Relaxed point defects in Bi2Mo3O12 (P21/c)

Each is one defect in a periodic cell, named by the atoms that it adds and removes. Nearby atoms may have rearranged, and its site needn't be the most stable one. Unless it was free, the lattice is the bulk crystal's, which may come from another functional.

V in place of one Bi atom (Bi15Mo24O96V, atomic moments summing to 1.9 μB), loosely relaxed in r2SCAN:
136
Lattice="4.9268 0 -10.8833 7.7082 -11.4661 -0.0292 -7.7082 -11.4661 0.0292" pbc="T T T"
O 2.536 -17.89 -10.594
O 2.616 -6.479 -10.589
Mo 7.75 -15.278 -10.152
O 9.515 -14.65 -10.217
O 2.816 -9.129 -10.249
O 10.489 -9.087 -10.185
O 1.698 -14.83 -10.092
Mo 4.146 -21.606 -9.987
O 5.488 -20.491 -10.032
Bi 3.85 -15.8 -9.971
O -2.096 -12.028 -9.982
O 5.456 -12 -10.032
Mo 4.202 -10.175 -9.994
O 5.518 -9.056 -10.039
Bi 3.893 -4.213 -9.998
O 2.236 -11.82 -9.886
O 9.961 -11.727 -9.947
Mo -0.021 -15.465 -9.71
O 5.973 -14.946 -9.514
O 5.272 -17.818 -9.162
O 8.017 -16.649 -9.152
O 5.921 -3.465 -9.246
O 5.325 -6.386 -9.149
O 7.892 -13.577 -8.858
Mo 9.689 -12.945 -8.792
O 3.632 -13.906 -8.664
O 0.196 -13.583 -8.658
Mo 1.988 -13.006 -8.694
O 3.631 -2.359 -8.669
O 0.325 -16.618 -8.489
O 4.183 -10.785 -8.268
Bi 1.655 -18.692 -8.184
Bi 5.752 -13.048 -8.173
O -3.515 -10.804 -8.239
Bi 1.685 -7.199 -8.241
O 3.134 -16.604 -7.962
Bi -1.967 -12.977 -8.017
O 3.099 -5.103 -8.038
O 7.009 -10.909 -7.858
O -0.649 -10.878 -7.825
O -0.531 -7.816 -7.674
O 7.183 -7.845 -7.653
O 3.747 -19.561 -7.607
Mo 5.406 -18.692 -7.642
O 3.744 -8.081 -7.611
Mo 5.421 -7.223 -7.617
O 2.066 -12.165 -7.164
O 9.667 -12.15 -7.246
O 1.459 -9.176 -7.075
O 9.131 -9.229 -7.063
Mo 7.377 -9.772 -6.626
Mo -0.298 -9.711 -6.619
O 5.237 -17.521 -6.427
O 5.219 -6.023 -6.433
Bi 3.518 -21.436 -6.298
Bi 3.53 -9.958 -6.308
O 1.667 -6.233 -6.272
Mo 3.153 -4.41 -6.324
O 1.709 -17.772 -6.209
Mo 3.193 -15.905 -6.248
O 1.844 -14.806 -6.193
O -2.028 -9.082 -6.216
O 5.659 -9.078 -6.235
O 4.527 -3.359 -6.208
O 1.802 -3.323 -6.248
O 4.569 -14.87 -6.128
O 4.894 -12.171 -5.651
O -3.114 -12.116 -5.738
O 7.693 -10.803 -5.24
O 0.083 -10.72 -5.228
O -0.907 -13.603 -5.146
O 0.31 -8.059 -4.685
O 3.028 -8.112 -4.665
O 0.323 -19.612 -4.589
O 3.024 -19.614 -4.609
Bi 1.319 -13.001 -4.614
Mo 1.688 -7.017 -4.567
O 3.126 -5.18 -4.621
Mo 1.671 -18.528 -4.505
O 3.152 -16.68 -4.548
Bi 1.322 -1.593 -4.494
O 6.801 -13.975 -4.397
Mo -2.512 -13.166 -4.443
O -0.46 -5.44 -4.29
O -0.251 -17.034 -4.239
Mo 5.062 -13.171 -4.217
O -4.284 -13.774 -3.842
O 3.377 -13.705 -3.84
O 2.896 -10.754 -3.755
O -4.853 -10.813 -3.665
O -2.137 -15.053 -3.265
O 0.868 -14.726 -3.256
O -2.09 -12.049 -3.21
O 1.111 -3.406 -3.209
Mo -0.646 -4.236 -3.12
Mo -0.505 -15.845 -3.031
O 5.217 -15.281 -2.973
O 5.454 -12.001 -3.012
O 1.878 -17.829 -2.776
Bi -0.712 -9.96 -2.844
Bi 6.951 -9.986 -2.803
O 1.759 -6.331 -2.844
V 3.56 -16.315 -2.71
O 0.668 -12.035 -2.664
Bi 3.205 -4.183 -2.672
O 8.417 -12.1 -2.588
O 4.72 -6.262 -2.378
O 4.808 -9.268 -2.289
O -3.112 -6.408 -2.289
Mo 3.03 -9.901 -2.237
O -2.927 -9.403 -2.191
O 1.353 -9.045 -2.21
O 1.368 -20.545 -2.116
Mo -4.692 -9.995 -2.135
O -0.912 -19.454 -1.554
O -0.945 -8.013 -1.601
O -0.374 -5.061 -1.586
O -0.336 -16.621 -1.44
Mo 5.01 -7.432 -1.162
O 2.859 -11.057 -1.023
Mo -2.686 -7.568 -1.029
O 2.816 -16.069 -0.905
O -0.646 -13.901 -0.878
Mo 0.601 -12.71 -0.936
O -4.902 -11.188 -0.945
O -0.624 -10.91 -0.876
Bi 1.105 -7.203 -0.891
Bi 1.104 -18.742 -0.84
O 7.051 -10.911 -0.835
O 3.279 -8.062 -0.827
O -0.575 -2.43 -0.792
Mo 0.758 -1.309 -0.832
O -5.572 -13.824 -0.68
O 2.061 -13.602 -0.68
O -4.392 -8.177 -0.632
O 2.392 -5.024 -0.246

V in place of one Bi atom (Bi15Mo24O96V, charge -2, atomic moments summing to 1.8 μB), loosely relaxed in r2SCAN:
136
Lattice="4.9268 0 -10.8833 7.7082 -11.4661 -0.0292 -7.7082 -11.4661 0.0292" pbc="T T T"
O 2.477 -17.853 -10.638
O 2.522 -6.437 -10.623
O 1.638 -14.765 -10.196
O 10.473 -9.07 -10.202
Bi 3.835 -15.675 -10.088
O 9.421 -14.86 -10.095
O 5.611 -12.017 -10.075
O 2.797 -9.111 -10.108
O 5.521 -9.094 -10.091
O 5.462 -20.418 -9.965
Mo 4.168 -10.178 -10.019
Bi 3.852 -4.318 -9.95
Mo 4.149 -21.566 -9.865
O -2.274 -11.995 -9.856
O 9.993 -11.789 -9.87
Mo 7.658 -15.472 -9.783
Mo -0.048 -15.441 -9.807
O 2.098 -11.758 -9.84
O 5.349 -17.679 -9.516
O 5.889 -14.91 -9.364
O 5.38 -6.525 -9.158
O 5.898 -3.514 -9.219
O 7.856 -13.593 -8.768
O 3.579 -13.844 -8.721
Mo 9.668 -13.021 -8.732
O 0.401 -16.68 -8.637
O 7.935 -16.647 -8.572
O 0.187 -13.603 -8.564
Mo 1.935 -12.958 -8.645
O 3.597 -2.468 -8.63
Bi 1.652 -18.586 -8.331
O 4.23 -10.859 -8.295
Bi 1.708 -7.366 -8.197
O 4.098 -22.04 -8.129
O 3.21 -16.564 -8.093
Bi 5.733 -12.943 -8.115
Bi -2.011 -13.072 -7.986
O 3.155 -5.183 -8.016
Mo 5.486 -18.474 -7.926
O 7.183 -10.932 -7.841
O -0.694 -10.969 -7.69
O -0.666 -7.951 -7.678
O 7.33 -7.904 -7.724
O 3.939 -19.361 -7.64
O 3.747 -8.114 -7.588
Mo 5.512 -7.332 -7.578
O 9.696 -12.259 -7.192
O 2.087 -12.116 -7.109
O 9.327 -9.309 -7.008
O 1.429 -9.211 -6.995
O 5.456 -17.28 -6.711
Mo 7.585 -9.759 -6.637
Mo -0.388 -9.804 -6.468
V 3.659 -20.942 -6.424
Mo 3.272 -15.839 -6.384
O 5.743 -9.081 -6.368
O 5.365 -6.101 -6.432
O 1.734 -17.697 -6.322
O 1.905 -14.776 -6.305
Bi 3.546 -9.961 -6.337
O 1.728 -6.327 -6.263
Mo 3.14 -4.471 -6.304
O 4.62 -14.755 -6.248
O 1.823 -3.358 -6.245
O 4.542 -3.466 -6.142
O -2.05 -9.388 -5.924
O 4.93 -12.119 -5.679
O -2.861 -12.268 -5.613
O 7.767 -10.785 -5.195
O 0.16 -10.832 -5.106
O 3.07 -19.67 -4.873
O 0.345 -19.568 -4.79
Mo 1.74 -18.543 -4.677
O 3.278 -16.654 -4.718
O 6.971 -13.823 -4.657
O 0.258 -8.104 -4.66
O -0.763 -13.893 -4.6
Bi 1.363 -12.931 -4.586
O 2.98 -8.173 -4.584
O 3.098 -5.233 -4.589
Mo 1.646 -7.061 -4.535
Bi 1.401 -1.416 -4.502
O -0.31 -16.903 -4.44
O -0.252 -5.408 -4.44
Mo 5.23 -13.17 -4.297
Mo -2.512 -13.22 -4.209
O 3.472 -13.712 -3.882
O -4.262 -13.741 -3.73
O 2.889 -10.822 -3.711
O -4.843 -10.847 -3.642
Mo -0.494 -15.696 -3.265
O 5.432 -15.075 -3.277
O 1.18 -14.843 -3.301
Mo -0.498 -4.206 -3.256
O -2.283 -15.136 -3.18
O 1.156 -3.334 -3.207
O 1.836 -17.839 -2.957
O -2.129 -12.039 -3.018
O 5.564 -12.047 -3.041
Bi -0.8 -9.96 -2.816
Bi 6.947 -9.992 -2.765
O 1.722 -6.379 -2.817
Bi 3.258 -15.734 -2.725
O 0.722 -12.08 -2.611
O 8.373 -12.095 -2.589
Bi 3.217 -4.292 -2.633
O 4.582 -6.361 -2.394
O -3.102 -6.323 -2.371
O 1.336 -20.513 -2.259
Mo 2.964 -9.967 -2.189
O -2.981 -9.358 -2.192
O 4.739 -9.351 -2.215
O 1.315 -9.099 -2.175
Mo -4.752 -9.969 -2.137
O -0.341 -16.54 -1.717
O -0.452 -5.035 -1.725
O -0.984 -19.447 -1.583
O -0.999 -8.002 -1.587
Mo 4.957 -7.487 -1.152
Mo -2.75 -7.468 -1.137
O 2.758 -11.154 -0.985
Bi 1.099 -18.626 -0.948
O -0.556 -13.883 -0.879
Mo 0.78 -12.771 -0.902
O -5.031 -11.098 -0.893
O 2.162 -13.806 -0.789
O -0.712 -10.924 -0.845
O 7.127 -10.876 -0.805
Bi 1.102 -7.227 -0.788
O -0.655 -2.381 -0.756
Mo 0.635 -1.232 -0.782
O -4.478 -8.112 -0.728
O 3.219 -8.121 -0.744
O -5.684 -13.727 -0.511
O 2.441 -16.472 -0.338
O 2.274 -5.038 -0.324

V in place of one Bi atom (Bi15Mo24O96V, charge -4, atomic moments summing to 3.6 μB), loosely relaxed in r2SCAN:
136
Lattice="4.9268 0 -10.8833 7.7082 -11.4661 -0.0292 -7.7082 -11.4661 0.0292" pbc="T T T"
O 2.507 -17.808 -10.561
O 2.551 -6.441 -10.626
O 1.605 -14.788 -10.389
Bi 3.822 -15.822 -10.345
O 10.505 -9.084 -10.192
O 9.432 -14.839 -10.059
O 5.587 -12.031 -10.057
O 2.802 -9.123 -10.098
Mo 4.17 -10.193 -9.999
O 5.516 -9.107 -10.009
Mo 4.189 -21.555 -9.861
O 5.481 -20.4 -9.926
Mo -0.045 -15.375 -9.93
O -2.234 -11.981 -9.872
O 9.95 -11.807 -9.869
Bi 3.86 -4.301 -9.933
Mo 7.648 -15.464 -9.783
O 2.098 -11.738 -9.814
O 5.314 -17.647 -9.611
O 5.89 -14.938 -9.404
O 5.892 -3.483 -9.254
O 5.401 -6.529 -9.112
O 0.404 -16.62 -8.663
O 3.521 -13.84 -8.675
O 7.843 -13.616 -8.745
Mo 9.655 -13.043 -8.729
O 7.924 -16.658 -8.582
Mo 1.957 -12.908 -8.575
O 3.609 -2.455 -8.624
Bi 1.648 -18.366 -8.473
O 0.253 -13.628 -8.535
O 4.211 -10.887 -8.276
Bi 1.709 -7.357 -8.202
O 4.114 -22.066 -8.123
O 3.193 -16.628 -8.053
Bi 5.681 -12.994 -8.108
Mo 5.49 -18.428 -7.989
Bi -1.99 -13.069 -8.006
O 3.161 -5.195 -8.013
O 7.18 -10.955 -7.838
O -0.696 -10.953 -7.714
O -0.689 -7.905 -7.729
O 7.324 -7.938 -7.666
O 3.99 -19.35 -7.643
O 3.743 -8.137 -7.593
Mo 5.514 -7.376 -7.563
O 9.687 -12.292 -7.18
O 2.078 -12.059 -7.042
O 1.389 -9.178 -6.989
O 9.357 -9.484 -6.907
O 5.488 -17.214 -6.788
Mo 7.602 -9.789 -6.631
V 3.652 -20.91 -6.465
Mo -0.383 -9.817 -6.461
Mo 3.36 -15.815 -6.401
O 5.329 -6.166 -6.394
O 1.957 -14.79 -6.257
O 4.691 -14.691 -6.316
Bi 3.574 -9.986 -6.3
O 5.696 -9.129 -6.341
O 1.723 -6.329 -6.263
Mo 3.131 -4.497 -6.288
O 1.826 -3.368 -6.251
O 1.628 -17.687 -6.249
O 4.545 -3.517 -6.126
O -2.049 -9.384 -5.929
O 4.885 -12.073 -5.702
O -2.731 -12.356 -5.569
O 7.685 -10.83 -5.168
O 0.156 -10.854 -5.128
O 3.078 -19.666 -4.902
O 0.307 -19.637 -4.783
O 3.443 -16.645 -4.785
O 6.947 -13.785 -4.77
Mo 1.701 -18.593 -4.706
O 0.241 -8.117 -4.659
O 2.967 -8.162 -4.576
O 3.064 -5.235 -4.566
Bi 1.365 -1.385 -4.551
O -0.778 -14.014 -4.474
Bi 1.399 -13.047 -4.547
Mo 1.626 -7.065 -4.525
O -0.278 -5.414 -4.448
O -0.537 -17.007 -4.328
Mo 5.246 -13.139 -4.334
Mo -2.537 -13.257 -4.097
O 3.492 -13.705 -3.904
O -4.313 -13.704 -3.731
O -4.841 -10.832 -3.744
O 2.952 -10.791 -3.641
Mo -0.539 -15.695 -3.289
O 5.464 -15.018 -3.272
O 1.252 -14.916 -3.301
Mo -0.508 -4.212 -3.251
O 1.097 -3.295 -3.228
O 5.593 -12.033 -3.072
O 1.822 -17.763 -3.045
O -2.365 -15.075 -2.971
O -2.135 -12.05 -2.94
Bi -0.8 -9.937 -2.805
Bi 6.988 -9.912 -2.772
O 1.684 -6.405 -2.811
Bi 3.247 -15.767 -2.742
O 0.765 -12.113 -2.6
O 8.388 -12.087 -2.606
Bi 3.199 -4.274 -2.592
O 1.383 -20.474 -2.35
O -3.081 -6.328 -2.388
O 4.519 -6.305 -2.37
O -2.977 -9.345 -2.3
Mo -4.742 -9.957 -2.232
O 4.743 -9.298 -2.165
O 1.311 -9.115 -2.173
Mo 2.949 -9.95 -2.113
O -0.46 -5.033 -1.72
O -0.912 -19.412 -1.584
O -1.005 -8.042 -1.588
O -0.282 -16.552 -1.496
Mo 4.938 -7.492 -1.213
Mo -2.745 -7.471 -1.138
Bi 1 -18.446 -0.998
O -5.013 -11.101 -0.994
O -0.541 -13.883 -0.892
Mo 0.798 -12.774 -0.889
O 2.731 -11.153 -0.921
O 2.182 -13.809 -0.758
O -0.68 -10.912 -0.84
O 7.163 -10.848 -0.813
O -4.412 -8.137 -0.753
O -0.664 -2.346 -0.765
Mo 0.638 -1.216 -0.808
O 3.16 -8.131 -0.667
Bi 1.151 -7.189 -0.742
O -5.692 -13.75 -0.524
O 2.527 -16.444 -0.367
O 2.219 -5.116 -0.372

V in place of one Bi atom (Bi15Mo24O96V, charge -3, atomic moments summing to 2.7 μB), loosely relaxed in r2SCAN:
136
Lattice="4.9268 0 -10.8833 7.7082 -11.4661 -0.0292 -7.7082 -11.4661 0.0292" pbc="T T T"
O 2.446 -6.444 -10.654
O 2.516 -17.858 -10.625
O 5.554 -20.499 -10.052
O 1.641 -14.845 -10.076
O -1.779 -12.021 -10.14
O 5.643 -12.02 -10.075
Mo 4.142 -10.183 -10.053
O 2.769 -9.118 -10.109
O 5.512 -9.105 -10.12
O 10.492 -9.061 -10.066
Mo 4.177 -21.588 -10.026
Bi 3.78 -15.73 -10.018
O 9.362 -14.886 -10.041
Bi 3.836 -4.27 -9.974
O 9.673 -11.834 -9.927
O 1.984 -11.818 -9.795
Mo -0.05 -15.555 -9.678
Mo 7.609 -15.528 -9.682
O 5.298 -17.805 -9.289
O 5.848 -14.966 -9.294
O 5.911 -3.532 -9.314
O 5.407 -6.559 -9.133
O 3.598 -2.389 -8.781
O 3.563 -13.844 -8.711
O 7.803 -13.665 -8.661
Mo 9.585 -13.04 -8.747
Mo 1.887 -13.001 -8.583
O 0.319 -16.729 -8.495
O 7.903 -16.703 -8.474
O 0.162 -13.651 -8.52
O -3.482 -11.011 -8.444
O 4.192 -10.887 -8.325
Bi 1.716 -7.417 -8.174
Bi 1.797 -18.918 -8.113
Bi 5.651 -12.952 -8.092
Bi -2.106 -12.866 -8.094
O 3.227 -16.597 -8.041
O 3.195 -5.169 -8.046
O 7.149 -10.992 -7.785
Mo 5.428 -18.549 -7.698
O 7.348 -7.991 -7.708
O -0.765 -10.922 -7.617
O 3.765 -8.115 -7.588
Mo 5.52 -7.366 -7.569
O -0.67 -7.95 -7.479
O 4.009 -19.645 -7.431
O 9.668 -12.239 -7.213
O 2.051 -12.108 -7.067
O 1.469 -9.232 -6.966
O 1.711 -20.714 -6.742
Mo 7.533 -9.773 -6.641
O 5.269 -17.379 -6.468
Mo 3.173 -15.844 -6.352
O 1.847 -14.743 -6.439
Mo -0.434 -9.737 -6.425
O 5.4 -6.136 -6.42
O 1.753 -17.698 -6.294
Bi 3.516 -9.997 -6.325
O 5.703 -9.08 -6.322
O 1.793 -6.331 -6.277
Mo 3.123 -4.463 -6.332
O 1.813 -3.34 -6.342
O 4.546 -14.791 -6.173
O 4.529 -3.469 -6.168
O -2.854 -12.289 -5.761
V 3.618 -20.903 -5.715
O 4.879 -12.152 -5.714
O -2.062 -9.459 -5.509
O 7.787 -10.836 -5.066
O 0.175 -10.864 -4.976
O 6.96 -13.808 -4.74
O 0.314 -8.095 -4.652
Bi 1.281 -1.304 -4.693
O 0.286 -19.495 -4.628
O 3.013 -19.407 -4.631
O 3.03 -16.52 -4.607
O -0.754 -13.839 -4.64
Bi 1.301 -12.776 -4.606
O 3.028 -8.148 -4.558
O 3.055 -5.173 -4.592
Mo 1.596 -18.357 -4.534
Mo 1.697 -7.037 -4.521
O -0.241 -5.405 -4.459
O -0.193 -16.835 -4.45
Mo -2.523 -13.19 -4.306
Mo 5.201 -13.176 -4.311
O -4.643 -10.465 -3.995
O -4.258 -13.669 -3.795
O 3.474 -13.672 -3.815
O 2.878 -10.823 -3.786
O 5.443 -15.047 -3.291
Mo -0.487 -4.193 -3.281
O 1.132 -3.292 -3.263
Mo -0.5 -15.643 -3.247
O -2.296 -15.066 -3.247
O 1.122 -14.766 -3.164
O -2.138 -11.956 -3.156
O 5.602 -12.031 -3.091
Bi -0.763 -10.005 -2.984
Bi 7.012 -10.02 -2.89
O 1.748 -17.746 -2.787
O 1.737 -6.366 -2.81
Bi 3.192 -4.146 -2.65
Bi 3.213 -15.625 -2.636
O 0.706 -12.04 -2.58
O 8.471 -11.996 -2.646
O -2.87 -9.205 -2.37
O 4.592 -6.32 -2.379
O -3.063 -6.221 -2.42
Mo 3.011 -9.964 -2.251
Mo -4.635 -9.845 -2.286
O 4.745 -9.314 -2.306
O 1.315 -20.584 -2.195
O 1.363 -9.092 -2.177
O -0.481 -16.502 -1.73
O -0.423 -5.003 -1.743
O -0.943 -7.884 -1.585
O -0.979 -19.446 -1.544
O -4.684 -11.194 -1.272
Mo -2.684 -7.407 -1.235
O 2.854 -11.158 -1.055
Mo 4.978 -7.447 -1.149
Bi 1.106 -18.756 -0.872
O -5.48 -13.882 -0.854
Mo 0.752 -12.782 -0.884
O -4.446 -8.171 -0.916
Mo 0.868 -1.333 -0.922
O -0.588 -13.88 -0.845
O 2.139 -13.814 -0.758
O -0.785 -10.946 -0.831
O 6.981 -10.925 -0.819
Bi 1.152 -7.289 -0.814
O -0.505 -2.384 -0.795
O 3.277 -8.143 -0.721
O 2.385 -16.503 -0.242
O 2.403 -5.085 -0.247

V in place of one Bi atom (Bi15Mo24O96V, charge -1, atomic moments summing to 2.8 μB), loosely relaxed in r2SCAN:
136
Lattice="4.9268 0 -10.8833 7.7082 -11.4661 -0.0292 -7.7082 -11.4661 0.0292" pbc="T T T"
O 2.534 -17.902 -10.567
O 2.652 -6.444 -10.526
O 9.494 -14.694 -10.18
O 2.831 -9.136 -10.245
O 10.484 -9.112 -10.184
O 5.487 -20.499 -10.088
O 1.701 -14.82 -10.065
O 5.462 -11.997 -10.051
Bi 3.844 -4.294 -10.056
Mo 4.143 -21.627 -10.017
Bi 3.852 -15.801 -9.967
Mo 7.734 -15.34 -10.039
O -2.14 -12.057 -10.011
O 9.993 -11.759 -9.958
Mo 4.228 -10.182 -10.007
O 5.528 -9.054 -10.023
O 2.198 -11.826 -9.903
Mo -0.026 -15.47 -9.696
O 5.951 -14.954 -9.461
O 5.285 -17.866 -9.271
O 5.92 -3.485 -9.284
O 5.327 -6.383 -9.217
O 8.029 -16.645 -8.949
O 7.892 -13.568 -8.815
Mo 9.695 -12.957 -8.78
O 3.625 -13.894 -8.684
O 0.18 -13.596 -8.654
Mo 1.972 -13.011 -8.709
O 3.621 -2.375 -8.645
O 0.326 -16.612 -8.459
O -3.49 -10.786 -8.258
O 4.192 -10.81 -8.284
Bi 1.707 -7.168 -8.262
Bi 1.698 -18.623 -8.175
Bi 5.735 -13.034 -8.164
Bi -2.001 -13.003 -8.04
O 3.136 -5.143 -8.013
O 3.173 -16.65 -7.937
O 7.046 -10.881 -7.9
O -0.636 -10.907 -7.849
O -0.518 -7.864 -7.78
Mo 5.453 -18.696 -7.714
O 7.196 -7.843 -7.716
Mo 5.442 -7.229 -7.676
O 3.763 -19.518 -7.579
O 3.755 -8.071 -7.641
O 2.056 -12.175 -7.172
O 9.693 -12.129 -7.247
O 1.46 -9.18 -7.075
O 9.151 -9.21 -7.042
Mo -0.283 -9.735 -6.65
O 5.414 -17.466 -6.554
Mo 7.396 -9.765 -6.646
O 5.275 -6.028 -6.488
Bi 3.534 -21.415 -6.321
O 4.698 -14.756 -6.265
Bi 3.55 -9.953 -6.335
O -2.001 -9.059 -6.254
O 5.663 -9.062 -6.291
O 1.636 -6.22 -6.256
Mo 3.214 -4.41 -6.324
O 1.861 -3.32 -6.264
O 1.615 -17.759 -6.155
Mo 3.348 -15.845 -6.246
O 4.595 -3.361 -6.212
O 1.94 -14.795 -6.15
O -3.073 -12.132 -5.744
O 4.924 -12.047 -5.724
O 7.66 -10.82 -5.27
O 0.073 -10.725 -5.24
O -0.862 -13.602 -5.114
O 3.437 -16.662 -4.656
O 3.045 -8.121 -4.671
O 0.307 -8.033 -4.677
O 0.206 -19.676 -4.63
O 2.943 -19.655 -4.627
Bi 1.301 -13.052 -4.637
Mo 1.708 -7.022 -4.586
O 3.184 -5.192 -4.642
Mo 1.563 -18.594 -4.54
Bi 1.365 -1.651 -4.485
Mo -2.494 -13.171 -4.431
O 6.651 -14.007 -4.265
Mo 5.083 -13.013 -4.257
O -0.401 -17.07 -4.228
O -0.754 -5.45 -4.061
O -4.289 -13.772 -3.854
O 3.501 -13.702 -3.865
O 2.916 -10.758 -3.777
O -4.874 -10.88 -3.727
O 0.933 -14.817 -3.298
O -2.12 -15 -3.236
O -2.107 -12.041 -3.205
O 1.081 -3.435 -3.238
Mo -0.519 -15.855 -3.031
O 5.449 -11.842 -3.03
O 1.789 -17.785 -2.882
O 1.748 -6.289 -2.879
Mo -0.773 -4.228 -2.907
Bi 6.923 -9.952 -2.833
Bi -0.707 -9.902 -2.843
V 3.4 -16.422 -2.663
O 0.678 -12.073 -2.672
Bi 3.112 -4.197 -2.666
O 8.419 -12.109 -2.617
O 5.214 -15.409 -2.548
O 4.722 -6.226 -2.357
Mo 3.03 -9.881 -2.271
O 4.808 -9.217 -2.348
O 1.36 -9.031 -2.255
O 1.415 -20.503 -2.182
Mo -4.717 -10.034 -2.21
O -2.988 -9.393 -2.218
O -3.255 -6.45 -2.144
O -0.957 -8.011 -1.603
O -0.912 -19.456 -1.537
O -0.363 -16.63 -1.44
O -0.222 -5.094 -1.384
Mo 4.999 -7.418 -1.161
O -4.943 -11.197 -0.988
O 2.873 -11.028 -1.045
O -0.627 -13.918 -0.879
Mo 0.625 -12.728 -0.943
O -0.608 -10.895 -0.897
O 7.053 -10.912 -0.872
O 3.293 -8.053 -0.852
Mo -2.737 -7.606 -0.936
Bi 1.026 -7.128 -0.911
O -0.582 -2.455 -0.883
Mo 0.746 -1.321 -0.873
Bi 1.099 -18.755 -0.808
O 2.73 -16.187 -0.724
O -5.58 -13.832 -0.713
O 2.076 -13.623 -0.681
O -4.411 -8.199 -0.472
O 2.462 -5.037 -0.246

V in place of one Bi atom (Bi15Mo24O96V, charge +1, atomic moments summing to 0.9 μB), loosely relaxed in r2SCAN:
136
Lattice="4.9268 0 -10.8833 7.7082 -11.4661 -0.0292 -7.7082 -11.4661 0.0292" pbc="T T T"
O 2.544 -17.879 -10.563
O 2.604 -6.491 -10.599
O 2.814 -9.118 -10.272
Mo 7.757 -15.188 -10.237
O 9.532 -14.622 -10.232
O 10.496 -9.078 -10.165
O 1.707 -14.828 -10.098
O 5.481 -11.988 -10.066
Mo 4.145 -21.608 -9.973
O 5.497 -20.496 -10.018
Bi 3.848 -15.796 -9.978
O -2.111 -12.037 -9.971
Mo 4.203 -10.181 -10.012
O 5.515 -9.061 -10.044
Bi 3.911 -4.214 -9.985
O 2.243 -11.795 -9.902
O 9.975 -11.713 -9.937
Mo -0.017 -15.462 -9.703
O 5.993 -14.917 -9.564
O 7.969 -16.664 -9.403
O 5.924 -3.467 -9.23
O 5.264 -17.807 -9.108
O 5.319 -6.382 -9.148
O 7.902 -13.597 -8.887
Mo 9.705 -12.937 -8.786
O 3.642 -13.883 -8.69
O 0.201 -13.571 -8.677
Mo 1.992 -12.994 -8.722
O 3.634 -2.351 -8.656
O 0.335 -16.597 -8.468
O 4.195 -10.799 -8.292
Bi 5.748 -13.021 -8.195
O -3.52 -10.801 -8.224
Bi 1.686 -7.22 -8.218
Bi 1.662 -18.68 -8.148
O 3.135 -16.555 -7.951
Bi -1.954 -12.972 -8.001
O 3.071 -5.091 -8.039
O 7.019 -10.899 -7.883
O -0.663 -10.855 -7.827
O 3.746 -19.559 -7.585
Mo 5.39 -18.678 -7.589
O 3.736 -8.081 -7.628
O -0.54 -7.786 -7.621
O 7.191 -7.819 -7.634
Mo 5.417 -7.217 -7.613
O 2.065 -12.178 -7.176
O 9.646 -12.152 -7.24
O 1.454 -9.174 -7.085
O 9.132 -9.219 -7.056
Mo 7.376 -9.771 -6.64
Mo -0.307 -9.702 -6.613
O 5.169 -17.507 -6.371
O 5.197 -6.018 -6.435
Bi 3.515 -21.445 -6.281
Bi 3.534 -9.955 -6.32
O 5.651 -9.072 -6.263
O 1.674 -6.24 -6.263
Mo 3.136 -4.41 -6.318
Mo 3.207 -15.914 -6.234
O 1.85 -14.837 -6.158
O -2.034 -9.081 -6.189
O 4.506 -3.356 -6.201
O 1.781 -3.33 -6.233
O 1.806 -17.758 -6.147
O 4.556 -14.846 -6.126
O -3.16 -12.122 -5.734
O 4.939 -12.106 -5.722
O 7.677 -10.801 -5.255
O -0.932 -13.582 -5.206
O 0.089 -10.727 -5.235
Bi 1.287 -12.984 -4.655
O 0.335 -8.071 -4.681
O 3.055 -8.115 -4.67
O 0.318 -19.628 -4.58
O 3.022 -19.635 -4.557
Mo 1.711 -7.027 -4.559
O 3.125 -5.187 -4.615
Mo 1.664 -18.556 -4.457
Mo -2.528 -13.175 -4.46
Bi 1.324 -1.608 -4.472
O 3.205 -16.598 -4.437
O 6.73 -14.009 -4.358
Mo 5.059 -13.097 -4.273
O -0.481 -5.465 -4.271
O -0.208 -17.047 -4.221
O 3.392 -13.613 -3.906
O -4.303 -13.78 -3.836
O 2.907 -10.731 -3.768
O -4.88 -10.844 -3.662
O -2.137 -15.065 -3.287
O 0.828 -14.688 -3.271
O -2.086 -12.067 -3.229
O 1.081 -3.433 -3.208
O 5.457 -11.935 -3.055
Mo -0.656 -4.264 -3.105
Mo -0.499 -15.845 -3.03
O 5.156 -15.378 -2.919
Bi -0.717 -9.962 -2.87
Bi 6.94 -9.986 -2.788
O 1.766 -6.337 -2.837
O 1.897 -17.874 -2.738
V 3.646 -16.447 -2.689
O 0.668 -12.019 -2.684
Bi 3.208 -4.193 -2.674
O 8.399 -12.121 -2.58
O 4.805 -9.263 -2.26
O -3.084 -6.477 -2.311
O 4.716 -6.257 -2.345
Mo 3.032 -9.906 -2.237
O -2.932 -9.447 -2.18
O 1.361 -9.044 -2.211
O 1.364 -20.555 -2.104
Mo -4.704 -10.022 -2.134
O -0.944 -8.04 -1.594
O -0.395 -5.086 -1.572
O -0.918 -19.449 -1.53
O -0.314 -16.596 -1.424
O 2.959 -15.989 -1.103
Mo 5.011 -7.428 -1.128
Mo 0.606 -12.702 -0.966
O 2.838 -11.084 -1.042
Mo -2.667 -7.634 -0.987
O -0.654 -13.871 -0.902
O -4.93 -11.207 -0.94
O -0.627 -10.907 -0.893
Bi 1.129 -7.212 -0.881
Bi 1.097 -18.788 -0.791
O 7.052 -10.908 -0.823
O 3.281 -8.061 -0.791
O -0.584 -2.443 -0.783
Mo 0.748 -1.318 -0.821
O -5.586 -13.838 -0.673
O 2.059 -13.638 -0.725
O -4.393 -8.207 -0.625
O 2.395 -5.033 -0.23
